Relaxed structures from a DFT study of Ru-Al divacancy in Ru2Al3 (I4/mmm)

They can include metastable forms and reference structures, such as a clean host or a free molecule. Learned potentials proposed many of the starting structures, and made any amorphous part.

A periodic cell (Al74Ru49), relaxed in r2SCAN:
123
Lattice="-7.6927 -7.6927 -7.143 -7.6927 7.6927 -7.143 7.6927 -7.6927 -7.143" pbc="T T T"
Ru -6.156 -6.153 -19.876
Al -6.153 -6.156 -17.054
Al -6.16 -3.066 -17.069
Al -3.077 -3.061 -17.062
Al -12.282 -3.011 -17.063
Al -3.064 -6.148 -17.046
Al -3.07 -9.238 -16.921
Ru -10.776 -4.594 -15.818
Ru -7.716 -4.593 -15.832
Ru -4.618 -4.602 -15.793
Ru -4.626 -7.682 -15.746
Ru -10.768 -1.541 -15.701
Al -3.047 -12.333 -14.303
Al -9.237 -6.123 -14.298
Al -6.209 -6.1 -14.325
Al -3.038 -6.097 -14.339
Al -9.216 -3.092 -14.274
Al -6.186 -3.072 -14.298
Al -3.057 -3.07 -14.299
Al 0.001 -3.081 -14.276
Al -9.212 0.006 -14.26
Al 0 -0.002 -14.267
Al -12.319 0.011 -14.221
Ru -1.524 -7.688 -12.87
Ru -1.555 -10.754 -12.792
Ru 1.546 -10.769 -12.766
Ru -7.679 -7.691 -12.803
Ru 1.543 -7.687 -12.777
Ru -10.766 -4.615 -12.761
Ru -7.683 -4.626 -12.762
Ru -4.618 -4.631 -12.802
Ru -1.557 -4.621 -12.772
Ru 1.538 -4.615 -12.754
Ru -7.693 -1.543 -12.761
Ru -4.621 -1.54 -12.781
Ru -1.544 -1.541 -12.768
Ru -7.693 1.539 -12.754
Ru -4.622 1.534 -12.777
Ru -1.54 1.531 -12.766
Ru -10.768 -1.54 -12.748
Ru 1.54 -1.542 -12.733
Ru -10.766 1.536 -12.733
Al -3.172 -9.136 -11.763
Al -6.076 -9.179 -11.609
Al -6.104 -6.206 -11.563
Al -3.13 -6.233 -11.609
Al -3.087 -12.296 -11.536
Al -0.032 -12.277 -11.509
Al -0.012 -9.222 -11.537
Al -0.029 -6.178 -11.525
Al -12.291 -3.07 -11.481
Al -9.235 -3.073 -11.489
Al -6.146 -3.087 -11.508
Al -3.092 -3.083 -11.52
Al -0.017 -3.089 -11.499
Al -12.295 -0.013 -11.473
Al -9.238 -0.018 -11.481
Al -6.154 -0.003 -11.511
Al -3.085 -0.001 -11.522
Al -0.005 -0.004 -11.495
Al -1.596 -10.713 -9.949
Al -7.646 -7.704 -9.921
Al -1.604 -7.72 -9.921
Al 1.53 -7.696 -9.922
Al 4.615 -7.696 -9.912
Al -4.605 -4.663 -9.921
Al -1.581 -4.653 -9.938
Al -7.684 -4.625 -9.914
Al 1.538 -4.619 -9.919
Al 4.62 -4.623 -9.899
Al 1.532 -1.552 -9.902
Al -7.686 -1.543 -9.899
Al -4.613 -1.539 -9.912
Al -1.555 -1.539 -9.919
Al -7.689 1.539 -9.919
Al -4.613 1.547 -9.922
Al -1.551 1.544 -9.926
Al -7.656 4.657 -9.937
Al -4.591 -7.717 -9.781
Ru -0.022 -9.226 -8.675
Ru 3.072 -9.228 -8.655
Ru -0.025 -6.168 -8.682
Ru 3.07 -6.168 -8.66
Ru -6.136 -3.093 -8.667
Ru -3.087 -3.092 -8.666
Ru -0.035 -3.098 -8.682
Ru -6.14 0.007 -8.66
Ru -3.081 0.005 -8.655
Ru -0.014 0.002 -8.65
Ru -9.21 3.112 -8.681
Ru -6.14 3.102 -8.682
Ru -6.146 -9.232 -8.601
Ru -6.15 -6.159 -8.622
Ru -3.076 -6.164 -8.602
Ru -9.211 -3.098 -8.639
Ru 3.055 -3.105 -8.625
Ru -9.204 0.022 -8.624
Al 1.478 -4.655 -7.162
Al -7.669 -1.569 -7.16
Al -1.547 -1.559 -7.156
Al 1.48 -1.578 -7.196
Al -7.653 1.599 -7.162
Al 1.517 -7.693 -7.149
Al 4.622 -7.691 -7.148
Al -7.68 -4.629 -7.13
Al -4.614 -4.617 -7.125
Al -1.535 -4.618 -7.133
Al -4.618 -1.545 -7.148
Al -4.615 1.56 -7.149
Al -4.622 4.597 -7.117
Ru 3.072 -3.091 -5.728
Ru -3.075 -3.073 -5.626
Ru 0.005 -3.059 -5.629
Ru -3.076 0.005 -5.638
Al -4.612 -4.612 -4.353
Al -1.526 -4.599 -4.356
Al 1.562 -4.586 -4.382
Al -4.614 -1.531 -4.379
Al -1.533 -1.524 -4.377
Al -4.613 1.538 -4.368
Al -1.529 1.53 -4.365
Ru -1.524 -1.529 -1.523
Ru -1.523 1.52 -1.524

A periodic cell (Al74Ru49), relaxed in r2SCAN:
123
Lattice="-7.6927 -7.6927 -7.143 -7.6927 7.6927 -7.143 7.6927 -7.6927 -7.143" pbc="T T T"
Ru -6.071 -9.173 -19.891
Ru -6.165 -6.144 -19.932
Al -7.677 -7.688 -18.687
Ru -3.365 -8.943 -17.276
Al -6.037 -9.191 -17.186
Al -6.166 -6.143 -17.188
Al -3.08 -12.293 -17.063
Al -9.236 -3.072 -17.064
Al -6.141 -3.093 -17.056
Al -3.095 -3.104 -17.048
Ru -4.583 -10.732 -15.766
Ru -7.559 -7.695 -15.816
Ru -4.614 -4.75 -15.816
Ru -10.766 -4.612 -15.794
Ru -7.683 -4.626 -15.819
Al -4.672 -7.636 -15.552
Al -3.066 -12.307 -14.276
Al -0.009 -12.3 -14.289
Al -0.002 -9.243 -14.276
Al -9.203 -6.156 -14.291
Al 0.009 -6.133 -14.273
Al -9.203 -3.106 -14.308
Al -6.153 -3.106 -14.291
Al -3.06 -3.095 -14.288
Al -3.003 -9.306 -14.227
Al -2.953 -6.054 -14.219
Al -6.292 -6.017 -14.199
Ru -4.629 -7.68 -12.923
Ru 1.539 -10.761 -12.77
Ru -1.531 -7.683 -12.765
Ru 1.544 -7.689 -12.766
Ru -10.756 -4.619 -12.8
Ru -4.613 -4.611 -12.769
Ru 1.57 -4.593 -12.757
Ru -7.69 -1.553 -12.8
Ru -4.6 -1.54 -12.78
Ru -1.514 -1.539 -12.775
Ru -7.716 1.507 -12.757
Ru -4.62 1.532 -12.766
Ru -1.547 1.538 -12.77
Ru -1.537 -10.772 -12.748
Ru -7.745 -4.564 -12.719
Ru -1.512 -4.586 -12.74
Ru -10.828 1.455 -12.748
Al -12.199 -3.021 -11.594
Al -9.287 -0.11 -11.594
Al -0.007 -12.302 -11.529
Al -6.145 -9.225 -11.508
Al -3.101 -9.208 -11.518
Al 0.008 -9.227 -11.501
Al -3.084 -6.164 -11.508
Al -6.17 -6.139 -11.497
Al 0.023 -6.143 -11.498
Al -6.145 -3.064 -11.504
Al -3.07 -3.06 -11.503
Al 0.045 -3.044 -11.51
Al -9.397 -2.912 -11.516
Al -6.153 -0.013 -11.518
Al -3.068 -0.006 -11.515
Al -10.81 1.42 -10.043
Al -4.635 -7.674 -9.873
Al -1.53 -7.684 -9.921
Al 1.547 -7.696 -9.909
Al 4.608 -7.7 -9.899
Al -4.609 -4.606 -9.918
Al -1.528 -4.604 -9.92
Al 1.583 -4.587 -9.925
Al -7.759 -4.55 -9.942
Al -7.708 -1.536 -9.919
Al -4.608 -1.531 -9.899
Al -1.512 -1.521 -9.905
Al -7.721 1.494 -9.925
Al -4.613 1.529 -9.909
Al -1.523 1.525 -9.913
Al -7.705 4.605 -9.92
Al -4.625 4.607 -9.921
Ru -0.004 -9.236 -8.651
Ru -3.079 -6.154 -8.652
Ru -9.238 -6.139 -8.666
Ru -6.185 -6.124 -8.696
Ru 0.016 -6.136 -8.674
Ru -6.17 -3.071 -8.666
Ru -3.065 -3.072 -8.655
Ru 0.044 -3.055 -8.691
Ru -9.305 -3.004 -8.683
Ru -9.254 3.032 -8.691
Ru -6.173 3.06 -8.674
Ru 3.076 -9.253 -8.639
Ru -3.087 -9.222 -8.627
Ru 3.079 -6.146 -8.646
Ru -9.27 -0.034 -8.622
Ru -6.163 -0.003 -8.646
Ru -3.056 0.001 -8.639
Al -7.694 -7.678 -7.157
Al -1.499 -7.653 -7.179
Al -4.631 -4.615 -7.157
Al -4.655 4.575 -7.179
Al 1.531 -7.679 -7.144
Al 4.626 -7.689 -7.14
Al -4.672 -7.637 -7.141
Al -1.545 -4.647 -7.134
Al 1.517 -4.626 -7.13
Al 1.438 -1.663 -7.076
Al -1.521 -1.556 -7.145
Al -4.62 -1.55 -7.14
Al -4.63 1.545 -7.144
Al -7.662 4.621 -7.134
Ru -3.077 -3.102 -5.633
Ru -0.03 -3.105 -5.597
Ru 3.067 -3.086 -5.622
Ru -3.076 -0.016 -5.637
Ru -0.005 -0.003 -5.626
Al -1.572 -4.661 -4.367
Al -4.621 -4.633 -4.401
Al 1.527 -4.639 -4.355
Al 4.611 -4.624 -4.358
Al -4.61 -1.548 -4.372
Al -1.556 -1.546 -4.36
Al -4.604 1.537 -4.375
Al -1.552 1.529 -4.36
Al -0.01 -0.007 -2.775
Ru -1.544 -1.551 -1.512
Ru 1.538 -1.538 -1.509

A periodic cell (Al74Ru49), relaxed in r2SCAN:
123
Lattice="-7.6927 -7.6927 -7.143 -7.6927 7.6927 -7.143 7.6927 -7.6927 -7.143" pbc="T T T"
Ru -6.131 -9.182 -19.907
Ru -6.132 -6.178 -19.907
Al -7.688 -7.68 -18.661
Al -3.091 -12.291 -17.062
Al -6.125 -9.177 -17.093
Al -3.131 -9.178 -17.093
Al -6.126 -6.183 -17.093
Al -3.131 -6.184 -17.093
Al -9.239 -6.142 -17.062
Al -9.229 -3.08 -17.058
Al -6.166 -3.07 -17.062
Al -3.091 -3.07 -17.062
Ru -4.629 -10.715 -15.814
Ru -7.663 -7.68 -15.815
Ru -10.779 -4.605 -15.798
Ru -7.691 -4.618 -15.807
Ru -4.629 -4.647 -15.815
Al -3.077 -12.288 -14.288
Al 0.011 -12.32 -14.272
Al -3.059 -9.25 -14.277
Al -0.021 -9.232 -14.288
Al -9.236 -6.129 -14.288
Al -6.198 -6.111 -14.277
Al -3.059 -6.111 -14.277
Al -0.021 -6.129 -14.288
Al -6.18 -3.073 -14.288
Al -3.077 -3.073 -14.288
Al -9.268 -3.041 -14.272
Al 0.011 -3.041 -14.272
Al -12.322 0.013 -14.268
Ru -1.539 -10.77 -12.765
Ru 1.529 -10.757 -12.765
Ru -4.629 -10.746 -12.794
Ru -7.694 -7.68 -12.794
Ru -4.628 -7.68 -12.784
Ru -1.563 -7.681 -12.794
Ru 1.524 -7.68 -12.779
Ru -7.718 -4.59 -12.765
Ru -4.628 -4.615 -12.794
Ru -1.538 -4.59 -12.765
Ru 1.529 -4.604 -12.766
Ru -10.819 -1.489 -12.764
Ru -7.705 -1.523 -12.766
Ru -4.629 -1.528 -12.779
Ru -1.552 -1.523 -12.765
Ru -10.819 1.514 -12.764
Ru -7.705 1.548 -12.766
Ru -1.552 1.548 -12.766
Ru -4.629 1.552 -12.779
Al 0.012 -12.321 -11.519
Al -3.078 -9.231 -11.511
Al -0.016 -9.216 -11.518
Al -6.179 -6.13 -11.511
Al -3.078 -6.13 -11.511
Al -0.016 -6.145 -11.518
Al -6.164 -3.068 -11.518
Al -3.093 -3.067 -11.518
Al -12.321 -3.047 -11.519
Al -9.269 -3.04 -11.519
Al 0.012 -3.039 -11.518
Al -9.262 0.012 -11.518
Al -6.165 0.012 -11.514
Al -3.093 0.012 -11.514
Al -4.628 -7.68 -9.912
Al -1.548 -7.681 -9.914
Al 1.522 -7.68 -9.911
Al 4.606 -7.68 -9.911
Al -7.721 -4.588 -9.915
Al -4.628 -4.6 -9.914
Al -1.536 -4.588 -9.915
Al 1.526 -4.598 -9.919
Al -7.711 -1.526 -9.919
Al -4.628 -1.53 -9.911
Al -1.546 -1.525 -9.919
Al -7.711 1.55 -9.919
Al -4.629 1.554 -9.911
Al -7.721 4.612 -9.915
Al -4.629 4.625 -9.914
Ru -3.087 -9.222 -8.671
Ru -0.011 -9.223 -8.655
Ru 3.064 -9.222 -8.656
Ru -9.246 -6.138 -8.655
Ru -6.17 -6.139 -8.672
Ru -3.086 -6.138 -8.672
Ru -0.011 -6.138 -8.655
Ru 3.064 -6.139 -8.656
Ru -9.258 -3.05 -8.664
Ru -6.171 -3.063 -8.655
Ru -3.086 -3.063 -8.655
Ru 0.002 -3.05 -8.664
Ru -9.287 0.012 -8.671
Ru -6.17 0.012 -8.656
Ru -3.087 0.012 -8.656
Ru -9.259 3.075 -8.664
Ru -6.172 3.088 -8.655
Al -1.544 -7.681 -7.146
Al 1.519 -7.68 -7.141
Al 4.609 -7.68 -7.141
Al 7.673 -7.681 -7.146
Al -4.629 -4.597 -7.145
Al -1.575 -4.627 -7.129
Al 1.513 -4.595 -7.145
Al 1.495 -1.557 -7.134
Al -4.629 -1.533 -7.141
Al -1.544 -1.539 -7.145
Al -4.629 1.557 -7.141
Al -4.629 4.621 -7.146
Ru -3.093 -3.065 -5.623
Ru -0.026 -3.078 -5.622
Ru -3.088 0.012 -5.636
Ru -3.093 3.089 -5.623
Al -4.629 -4.622 -4.376
Al -1.577 -4.628 -4.376
Al 1.529 -4.601 -4.375
Al 4.599 -4.601 -4.375
Al -4.629 -1.524 -4.372
Al -1.549 -1.523 -4.375
Al 1.514 -1.538 -4.368
Al -4.629 1.548 -4.372
Al -1.549 1.548 -4.375
Al -0.016 0.012 -2.771
Ru -1.553 -1.531 -1.512
Ru 1.522 -1.53 -1.529

A periodic cell (Al74Ru49), relaxed in r2SCAN:
123
Lattice="-7.6927 -7.6927 -7.143 -7.6927 7.6927 -7.143 7.6927 -7.6927 -7.143" pbc="T T T"
Ru -6.109 -9.232 -19.915
Ru -9.226 -6.158 -19.931
Ru -6.139 -6.17 -19.922
Al -7.686 -7.695 -18.667
Al -3.076 -12.293 -17.068
Al -6.134 -9.233 -17.067
Al -6.128 -6.18 -17.067
Al -3.076 -6.173 -17.068
Al -9.218 -3.09 -17.075
Al -6.156 -3.075 -17.068
Al -3.076 -3.076 -17.071
Ru -4.578 -10.735 -15.821
Ru -4.578 -7.73 -15.822
Ru -10.768 -4.605 -15.792
Ru -7.679 -4.63 -15.821
Ru -4.611 -4.617 -15.82
Al -3.076 -9.232 -14.318
Al -6.129 -6.179 -14.314
Al -9.217 -6.148 -14.298
Al -3.076 -6.148 -14.297
Al -9.2 -3.109 -14.309
Al -6.161 -3.091 -14.298
Al -3.076 -3.085 -14.302
Ru -1.534 -10.775 -12.772
Ru 1.541 -10.775 -12.788
Ru -7.693 -7.69 -12.788
Ru -4.618 -7.69 -12.771
Ru -1.534 -7.691 -12.771
Ru 1.542 -7.69 -12.788
Ru -10.769 -4.574 -12.772
Ru -7.706 -4.602 -12.779
Ru -4.619 -4.615 -12.788
Ru -1.533 -4.615 -12.788
Ru 1.554 -4.603 -12.779
Ru -7.735 -1.54 -12.772
Ru -4.618 -1.54 -12.787
Ru -1.534 -1.54 -12.787
Ru -10.768 1.495 -12.772
Ru -7.706 1.523 -12.779
Ru -4.619 1.535 -12.788
Al 0.017 -12.325 -11.528
Al -3.076 -9.232 -11.531
Al 0.005 -9.233 -11.53
Al -9.23 -6.151 -11.524
Al -3.076 -6.152 -11.529
Al -6.169 -6.14 -11.528
Al 0.017 -6.14 -11.528
Al -6.158 -3.077 -11.524
Al -3.076 -3.082 -11.532
Al 0.007 -3.077 -11.524
Al -12.265 -3.037 -11.493
Al -9.272 -3.037 -11.493
Al -12.266 -0.042 -11.493
Al -9.272 -0.043 -11.493
Al -6.158 -0.002 -11.524
Al -3.076 0.002 -11.532
Al -4.626 -7.682 -9.932
Al -1.525 -7.682 -9.932
Al 1.537 -7.698 -9.925
Al 4.617 -7.697 -9.928
Al -7.717 -4.592 -9.925
Al -4.611 -4.62 -9.925
Al -1.54 -4.62 -9.925
Al 1.565 -4.592 -9.924
Al -7.71 -1.54 -9.924
Al -4.612 -1.54 -9.928
Al -1.54 -1.54 -9.928
Al -7.717 1.512 -9.924
Al -4.611 1.54 -9.925
Al -1.54 1.54 -9.925
Al -7.688 4.618 -9.925
Al -4.626 4.602 -9.932
Ru -3.076 -9.232 -8.659
Ru 3.077 -9.233 -8.664
Ru 3.082 -6.156 -8.677
Ru -6.166 -6.142 -8.678
Ru 0.014 -6.143 -8.678
Ru -6.153 -3.075 -8.677
Ru -3.076 -3.08 -8.663
Ru 0.001 -3.075 -8.677
Ru -9.267 -3.042 -8.679
Ru -9.267 -0.037 -8.678
Ru -6.152 -0.005 -8.677
Ru -3.076 0 -8.663
Ru 0.001 -0.005 -8.677
Ru -9.233 3.076 -8.677
Ru -6.166 3.063 -8.678
Ru -6.141 -9.232 -8.649
Ru -0.011 -9.233 -8.649
Ru -3.076 -6.167 -8.649
Al -7.683 -7.681 -7.155
Al -4.645 -7.663 -7.166
Al -1.507 -7.663 -7.166
Al 1.532 -7.681 -7.155
Al 4.617 -7.688 -7.159
Al -7.715 -4.593 -7.171
Al -4.627 -4.625 -7.155
Al -1.524 -4.625 -7.155
Al 1.564 -4.593 -7.171
Al 4.617 -4.624 -7.154
Al -7.685 -1.54 -7.155
Al -4.621 -1.54 -7.159
Al -1.531 -1.54 -7.159
Al 1.534 -1.54 -7.155
Al -7.715 1.514 -7.171
Al -4.627 1.545 -7.155
Al -7.683 4.602 -7.155
Al -4.645 4.584 -7.166
Ru -3.076 -3.082 -5.644
Ru 0 -3.083 -5.645
Ru 3.075 -3.082 -5.628
Ru -3.076 0.002 -5.644
Al -4.614 -4.622 -4.381
Al -1.538 -4.622 -4.381
Al 1.524 -4.633 -4.385
Al 4.617 -4.62 -4.386
Al -4.618 -1.54 -4.389
Al -1.534 -1.54 -4.389
Al 1.536 -1.54 -4.386
Al -4.614 1.542 -4.381
Al 0.004 -0.005 -2.782
Ru -1.536 -1.54 -1.52
Ru -1.54 1.537 -1.534
